Relaxed structures: Nb2SnReSe8

A uniaxial stress strained Nb2SnReSe8 along [010]. Positive strain is tensile. Indices refer to the conventional cell of the ordered crystal (Cm). The atoms and the rest of the lattice relaxed, so that the only stress is the imposed one.

Nb2SnReSe8 (Cm), relaxed in r2SCAN+rVV10 (VASP):
{"group": "Cm", "cell": {"a": 13.043, "b": 3.444, "c": 12.351, "beta": 99.83}, "sites": [["Nb", "2a", 0.0021, 0, 0.4942], ["Nb", "2a", 0.0047, 0.5, 0.7311], ["Re", "2a", 0.499, 0, 0.2632], ["Se", "2a", 0.1209, 0, 0.2032], ["Se", "2a", 0.1308, 0.5, 0.437], ["Se", "2a", 0.1342, 0, 0.6782], ["Se", "2a", 0.1348, 0.5, 0.9201], ["Se", "2a", 0.3696, 0, 0.8692], ["Se", "2a", 0.3712, 0, 0.3936], ["Se", "2a", 0.3727, 0.5, 0.6336], ["Se", "2a", 0.3759, 0.5, 0.1605], ["Sn", "2a", 0.4998, 0.5, 0.9946]]}

Nb2SnReSe8 (Cm), +0.75% uniaxial strain along [010], relaxed in r2SCAN+rVV10 (VASP):
{"group": "Cm", "cell": {"a": 13.014, "b": 3.47, "c": 12.315, "beta": 99.69}, "sites": [["Nb", "2a", 0.0021, 0, 0.4937], ["Nb", "2a", 0.0048, 0.5, 0.731], ["Re", "2a", 0.499, 0, 0.2629], ["Se", "2a", 0.121, 0, 0.2031], ["Se", "2a", 0.1308, 0.5, 0.4366], ["Se", "2a", 0.1341, 0, 0.678], ["Se", "2a", 0.135, 0.5, 0.9201], ["Se", "2a", 0.3696, 0, 0.8701], ["Se", "2a", 0.3712, 0, 0.3938], ["Se", "2a", 0.3728, 0.5, 0.6342], ["Se", "2a", 0.3758, 0.5, 0.1609], ["Sn", "2a", 0.4999, 0.5, 0.9943]]}

Nb2SnReSe8 (Cm), +0.75% uniaxial strain along [010], relaxed in rev-vdW-DF2 (VASP):
{"group": "Cm", "cell": {"a": 12.825, "b": 3.453, "c": 12.468, "beta": 100.35}, "sites": [["Nb", "2a", 0.0022, 0, 0.4944], ["Nb", "2a", 0.0072, 0.5, 0.7302], ["Re", "2a", 0.4976, 0, 0.2665], ["Se", "2a", 0.1224, 0, 0.2082], ["Se", "2a", 0.1342, 0.5, 0.4396], ["Se", "2a", 0.139, 0, 0.6771], ["Se", "2a", 0.1394, 0.5, 0.9156], ["Se", "2a", 0.3666, 0, 0.8614], ["Se", "2a", 0.3669, 0, 0.3952], ["Se", "2a", 0.3708, 0.5, 0.6325], ["Se", "2a", 0.371, 0.5, 0.1636], ["Sn", "2a", 0.4988, 0.5, 0.9944]]}

Nb2SnReSe8 (Cm), +1.5% uniaxial strain along [010], relaxed in r2SCAN+rVV10 (VASP):
{"group": "Cm", "cell": {"a": 12.985, "b": 3.496, "c": 12.275, "beta": 99.55}, "sites": [["Nb", "2a", 0.002, 0, 0.4932], ["Nb", "2a", 0.0049, 0.5, 0.7309], ["Re", "2a", 0.4989, 0, 0.2625], ["Se", "2a", 0.1209, 0, 0.2028], ["Se", "2a", 0.1308, 0.5, 0.4363], ["Se", "2a", 0.134, 0, 0.6779], ["Se", "2a", 0.1352, 0.5, 0.9203], ["Se", "2a", 0.3694, 0, 0.871], ["Se", "2a", 0.3711, 0, 0.3942], ["Se", "2a", 0.3729, 0.5, 0.6348], ["Se", "2a", 0.3757, 0.5, 0.1612], ["Sn", "2a", 0, 0, 0.9936]]}

Nb2SnReSe8 (Cm), +1.5% uniaxial strain along [010], relaxed in rev-vdW-DF2 (VASP):
{"group": "Cm", "cell": {"a": 12.803, "b": 3.479, "c": 12.433, "beta": 100.21}, "sites": [["Nb", "2a", 0.0021, 0, 0.4939], ["Nb", "2a", 0.007, 0.5, 0.7298], ["Re", "2a", 0.4977, 0, 0.2662], ["Se", "2a", 0.1225, 0, 0.208], ["Se", "2a", 0.1341, 0.5, 0.4394], ["Se", "2a", 0.1388, 0, 0.6771], ["Se", "2a", 0.1393, 0.5, 0.9155], ["Se", "2a", 0.3666, 0, 0.8622], ["Se", "2a", 0.367, 0, 0.3954], ["Se", "2a", 0.3707, 0.5, 0.6329], ["Se", "2a", 0.3712, 0.5, 0.1641], ["Sn", "2a", 0.499, 0.5, 0.994]]}

Nb2SnReSe8 (Cm), +2.25% uniaxial strain along [010], relaxed in r2SCAN+rVV10 (VASP):
{"group": "Cm", "cell": {"a": 12.958, "b": 3.521, "c": 12.236, "beta": 99.4}, "sites": [["Nb", "2a", 0.002, 0, 0.4927], ["Nb", "2a", 0.005, 0.5, 0.7307], ["Re", "2a", 0.4988, 0, 0.2622], ["Se", "2a", 0.1209, 0, 0.2026], ["Se", "2a", 0.1308, 0.5, 0.4359], ["Se", "2a", 0.134, 0, 0.6777], ["Se", "2a", 0.1354, 0.5, 0.9202], ["Se", "2a", 0.3694, 0, 0.8718], ["Se", "2a", 0.3711, 0, 0.3946], ["Se", "2a", 0.373, 0.5, 0.6354], ["Se", "2a", 0.3756, 0.5, 0.1617], ["Sn", "2a", 0.0001, 0, 0.9931]]}

Nb2SnReSe8 (Cm), +2.25% uniaxial strain along [010], relaxed in rev-vdW-DF2 (VASP):
{"group": "Cm", "cell": {"a": 12.774, "b": 3.505, "c": 12.4, "beta": 100.07}, "sites": [["Nb", "2a", 0.002, 0, 0.4935], ["Nb", "2a", 0.0069, 0.5, 0.7294], ["Re", "2a", 0.4978, 0, 0.266], ["Se", "2a", 0.1225, 0, 0.2079], ["Se", "2a", 0.134, 0.5, 0.4392], ["Se", "2a", 0.1386, 0, 0.677], ["Se", "2a", 0.1394, 0.5, 0.9153], ["Se", "2a", 0.3665, 0, 0.8629], ["Se", "2a", 0.367, 0, 0.3957], ["Se", "2a", 0.3706, 0.5, 0.6333], ["Se", "2a", 0.3713, 0.5, 0.1646], ["Sn", "2a", 0.4992, 0.5, 0.9937]]}

Nb2SnReSe8 (Cm), +2.25% uniaxial strain along [010], other dimensions held, relaxed in r2SCAN+rVV10 (VASP):
{"group": "Cm", "cell": {"a": 13.044, "b": 3.521, "c": 12.35, "beta": 99.82}, "sites": [["Nb", "2a", 0.0019, 0, 0.4931], ["Nb", "2a", 0.005, 0.5, 0.7308], ["Re", "2a", 0.4986, 0, 0.2628], ["Se", "2a", 0.1198, 0, 0.204], ["Se", "2a", 0.1296, 0.5, 0.4368], ["Se", "2a", 0.1331, 0, 0.6781], ["Se", "2a", 0.1348, 0.5, 0.9196], ["Se", "2a", 0.3705, 0, 0.87], ["Se", "2a", 0.372, 0, 0.394], ["Se", "2a", 0.3739, 0.5, 0.6345], ["Se", "2a", 0.3764, 0.5, 0.1617], ["Sn", "2a", 0.0004, 0, 0.9932]]}

Nb2SnReSe8 (Cm), +2.25% uniaxial strain along [010], other dimensions held, relaxed in rev-vdW-DF2 (VASP):
{"group": "Cm", "cell": {"a": 12.845, "b": 3.505, "c": 12.509, "beta": 100.51}, "sites": [["Nb", "2a", 0.0018, 0, 0.4938], ["Nb", "2a", 0.0071, 0.5, 0.7295], ["Re", "2a", 0.4975, 0, 0.2669], ["Se", "2a", 0.1215, 0, 0.2099], ["Se", "2a", 0.1331, 0.5, 0.4402], ["Se", "2a", 0.138, 0, 0.6771], ["Se", "2a", 0.1391, 0.5, 0.9143], ["Se", "2a", 0.3676, 0, 0.8608], ["Se", "2a", 0.3676, 0, 0.3953], ["Se", "2a", 0.3715, 0.5, 0.6325], ["Se", "2a", 0.3718, 0.5, 0.165], ["Sn", "2a", 0.4994, 0.5, 0.9934]]}
